Relaxed structures: Pn-3m Ag2O(100) on P3221 SiO2(01-11)

3 cells of Ag2O(100) on 2 of SiO2(01-11), with [010] along [2-1-10]; the film is strained by +3.1% and −3.6% in the plane and +0.6% along its normal. The learned potential PET-MAD placed the film on the substrate, for up to three pairs of terminations. DFT then relaxed up to 6 Å on each side of the interface, with the rest of the substrate held and the rest of the film rigid, and the same atoms of each slab alone.

The interface (60 Ag, 102 O and 36 Si atoms), relaxed in r2SCAN+rVV10:
198
Lattice="4.874 0 0 0 13.6808 0 0 0 56" pbc="T T F"
O 3.545 5.478 7.145
O 1.108 12.318 7.145
O 1.809 3.472 7.944
O 4.245 10.313 7.944
Si 2.731 4.816 8.259
Si 0.294 11.656 8.259
O 4.761 1.616 8.409
O 2.324 8.456 8.409
Si 1.31 2.265 8.829
Si 3.747 9.106 8.829
O 2.303 0.99 8.958
O 1.646 5.864 9.048
O 4.74 7.83 8.958
O 4.083 12.705 9.048
Si 3.807 0.562 9.115
Si 1.37 7.403 9.115
O 3.58 4.306 9.617
O 1.143 11.146 9.617
O 1.1 2.708 10.39
O 3.537 9.549 10.39
O 4.152 0.84 11.06
Si 3.594 4.703 11.148
O 1.715 7.68 11.06
Si 1.157 11.543 11.148
O 4.586 5.973 11.432
O 2.149 12.813 11.432
Si 0.173 2.236 11.582
Si 2.61 9.077 11.582
O 2.179 5.136 11.783
O 4.616 11.976 11.783
O 4.017 3.386 12.011
Si 1.16 6.329 12.002
O 1.58 10.226 12.011
Si 3.597 13.17 12.002
O 1.107 1.922 12.838
O 3.544 8.762 12.838
O 1.107 6.646 13.578
O 3.544 13.487 13.578
Si 1.132 2.183 14.433
Si 3.569 9.024 14.433
O 4.112 5.115 14.582
O 1.675 11.955 14.582
O 2.092 3.444 14.754
O 4.529 10.285 14.754
Si 0.173 6.402 14.869
Si 2.61 13.242 14.869
O 4.529 2.519 14.984
O 2.092 9.36 14.984
O 1.675 0.849 15.156
O 4.112 7.689 15.156
Si 3.569 3.78 15.304
Si 1.132 10.621 15.304
O 1.107 6.158 16.159
O 3.544 12.998 16.159
O 3.544 4.042 16.9
O 1.107 10.882 16.9
Si 1.132 6.419 17.755
Si 3.569 13.259 17.755
O 1.675 2.51 17.903
O 4.112 9.351 17.903
O 4.529 0.84 18.075
O 2.092 7.68 18.075
Si 2.61 3.797 18.19
Si 0.173 10.638 18.19
O 4.529 6.755 18.305
O 2.092 13.595 18.305
O 1.675 5.085 18.478
O 4.112 11.925 18.478
Si 1.132 1.176 18.626
Si 3.569 8.016 18.626
O 3.544 3.553 19.481
O 1.107 10.393 19.481
O 1.107 1.437 20.221
O 3.544 8.277 20.221
Si 3.557 3.815 21.077
Si 1.174 10.663 21.098
O 1.66 6.737 21.186
O 4.503 5.093 21.345
O 4.165 13.588 21.405
Si 2.609 8.006 21.502
O 2.164 11.896 21.451
Si 0.219 1.221 21.559
O 2.067 4.14 21.59
O 4.589 11.005 21.686
O 4.134 2.502 21.804
O 1.705 9.31 21.801
Si 1.105 5.404 21.912
Si 3.614 12.233 22.101
O 3.587 7.711 22.744
O 1.256 1.077 22.78
O 1.056 5.645 23.49
O 3.566 12.414 23.707
Si 3.695 8.086 24.306
Si 1.19 1.291 24.384
O 4.684 9.334 24.526
O 4.539 1.579 24.811
O 2.116 2.543 24.821
O 4.171 4.187 24.895
Si 0.337 5.436 24.921
O 2.238 8.407 24.897
O 1.749 11.012 24.92
O 4.242 6.779 25.114
Si 2.669 12.34 25.074
O 1.661 13.619 25.108
Si 3.608 2.764 25.432
Si 1.19 9.568 25.358
O 1.427 5.376 26.061
O 3.467 12.386 26.473
O 0.901 9.398 26.923
O 3.625 2.62 27.043
Ag 3.181 6.645 27.07
Ag 0.826 4.461 27.812
Ag 4.559 10.991 27.928
Ag 4.421 0.84 27.973
Ag 2.032 12.68 28.109
Ag 2.411 9.308 28.37
Ag 2.036 2.112 28.606
Ag 0.347 7.276 28.911
O 2.348 6.506 28.995
O 0.168 12.919 29.278
Ag 3.516 4.812 29.376
O 0.347 3.356 29.622
O 4.146 9.17 29.558
Ag 1.236 0.347 30.701
Ag 3.576 11.979 30.658
Ag 3.837 2.424 30.837
Ag 0.774 9.886 30.811
Ag 1.126 4.828 30.935
Ag 3.181 7.821 30.892
O 2.268 1.683 31.945
O 2.268 6.243 31.945
O 2.268 10.804 31.945
Ag 3.485 0.541 33.13
Ag 1.049 2.827 33.133
Ag 3.485 5.101 33.13
Ag 1.049 7.388 33.133
Ag 3.485 9.661 33.13
Ag 1.049 11.948 33.133
O 4.704 3.967 34.322
O 4.704 8.527 34.322
O 4.704 13.088 34.322
Ag 1.051 0.545 35.51
Ag 3.487 2.819 35.508
Ag 1.051 5.106 35.51
Ag 3.487 7.38 35.508
Ag 1.051 9.666 35.51
Ag 3.487 11.94 35.508
O 2.268 1.683 36.7
O 2.268 6.243 36.7
O 2.268 10.804 36.7
Ag 3.485 0.541 37.886
Ag 1.049 2.827 37.889
Ag 3.485 5.101 37.886
Ag 1.049 7.388 37.889
Ag 3.485 9.661 37.886
Ag 1.049 11.948 37.889
O 4.704 3.967 39.078
O 4.704 8.527 39.078
O 4.704 13.088 39.078
Ag 1.051 0.545 40.266
Ag 3.487 2.819 40.263
Ag 1.051 5.106 40.266
Ag 3.487 7.38 40.263
Ag 1.051 9.666 40.266
Ag 3.487 11.94 40.263
O 2.268 1.683 41.456
O 2.268 6.243 41.456
O 2.268 10.804 41.456
Ag 3.485 0.541 42.641
Ag 1.049 2.827 42.644
Ag 3.485 5.101 42.641
Ag 1.049 7.388 42.644
Ag 3.485 9.661 42.641
Ag 1.049 11.948 42.644
O 4.704 3.967 43.833
O 4.704 8.527 43.833
O 4.704 13.088 43.833
Ag 1.056 0.558 45.018
Ag 3.466 2.83 45.031
Ag 1.056 5.118 45.018
Ag 3.466 7.39 45.031
Ag 1.056 9.679 45.018
Ag 3.466 11.95 45.031
O 2.233 1.717 46.249
O 2.233 6.277 46.249
O 2.233 10.838 46.249
Ag 0.782 2.781 47.308
Ag 0.782 7.341 47.308
Ag 0.782 11.901 47.308
Ag 3.417 0.418 47.372
Ag 3.417 4.978 47.372
Ag 3.417 9.539 47.372
O 4.394 3.709 48.623
O 4.394 8.27 48.623
O 4.394 12.83 48.623
Ag 1.141 0.555 48.865
Ag 1.141 5.116 48.865
Ag 1.141 9.676 48.865

The strained slab of Pn-3m Ag2O(100) alone (60 Ag and 30 O atoms), relaxed in r2SCAN+rVV10:
90
Lattice="4.874 0 0 0 13.6808 0 0 0 35.84" pbc="T T F"
O 0.339 6.339 6.811
O 3.414 2.684 7.106
Ag 4.381 4.482 7.053
O 0.766 9.798 7.444
Ag 2.352 6.407 7.487
Ag 4.114 1.227 8.344
Ag 4.691 7.693 8.259
Ag 1.925 3.193 8.445
Ag 0.152 11.405 8.428
Ag 2.445 9.625 8.561
Ag 2.45 12.648 8.643
O 4.612 13.194 9.504
Ag 3.764 5.332 9.566
O 0.308 3.513 9.761
O 4.076 9.05 9.787
Ag 1.079 0.482 10.82
Ag 3.167 7.656 10.946
Ag 3.758 2.634 10.998
Ag 1.309 4.786 10.98
Ag 0.749 9.8 10.994
Ag 3.633 12.089 11.131
O 2.268 1.65 12.089
O 2.268 6.21 12.089
O 2.268 10.771 12.089
Ag 3.485 0.508 13.275
Ag 1.05 2.794 13.278
Ag 3.485 5.068 13.275
Ag 1.05 7.355 13.278
Ag 3.485 9.628 13.275
Ag 1.05 11.915 13.278
O 4.704 3.934 14.467
O 4.704 8.494 14.467
O 4.704 13.055 14.467
Ag 1.051 0.512 15.655
Ag 3.488 2.786 15.652
Ag 1.051 5.073 15.655
Ag 3.488 7.346 15.652
Ag 1.051 9.633 15.655
Ag 3.488 11.907 15.652
O 2.268 1.65 16.845
O 2.268 6.21 16.845
O 2.268 10.771 16.845
Ag 3.485 0.508 18.03
Ag 1.05 2.794 18.033
Ag 3.485 5.068 18.03
Ag 1.05 7.355 18.033
Ag 3.485 9.628 18.03
Ag 1.05 11.915 18.033
O 4.704 3.934 19.222
O 4.704 8.494 19.222
O 4.704 13.055 19.222
Ag 1.051 0.512 20.41
Ag 3.488 2.786 20.408
Ag 1.051 5.073 20.41
Ag 3.488 7.346 20.408
Ag 1.051 9.633 20.41
Ag 3.488 11.907 20.408
O 2.268 1.65 21.6
O 2.268 6.21 21.6
O 2.268 10.771 21.6
Ag 3.485 0.508 22.786
Ag 1.05 2.794 22.789
Ag 3.485 5.068 22.786
Ag 1.05 7.355 22.789
Ag 3.485 9.628 22.786
Ag 1.05 11.915 22.789
O 4.704 3.934 23.978
O 4.704 8.494 23.978
O 4.704 13.055 23.978
Ag 1.057 0.525 25.163
Ag 3.466 2.797 25.176
Ag 1.057 5.085 25.163
Ag 3.466 7.357 25.176
Ag 1.057 9.646 25.163
Ag 3.466 11.917 25.176
O 2.234 1.684 26.394
O 2.234 6.244 26.394
O 2.234 10.805 26.394
Ag 3.417 0.385 27.517
Ag 0.783 2.748 27.453
Ag 3.417 4.945 27.517
Ag 0.783 7.308 27.453
Ag 3.417 9.506 27.517
Ag 0.783 11.868 27.453
O 4.394 3.676 28.768
O 4.394 8.237 28.768
O 4.394 12.797 28.768
Ag 1.142 0.522 29.01
Ag 1.142 5.083 29.01
Ag 1.142 9.643 29.01
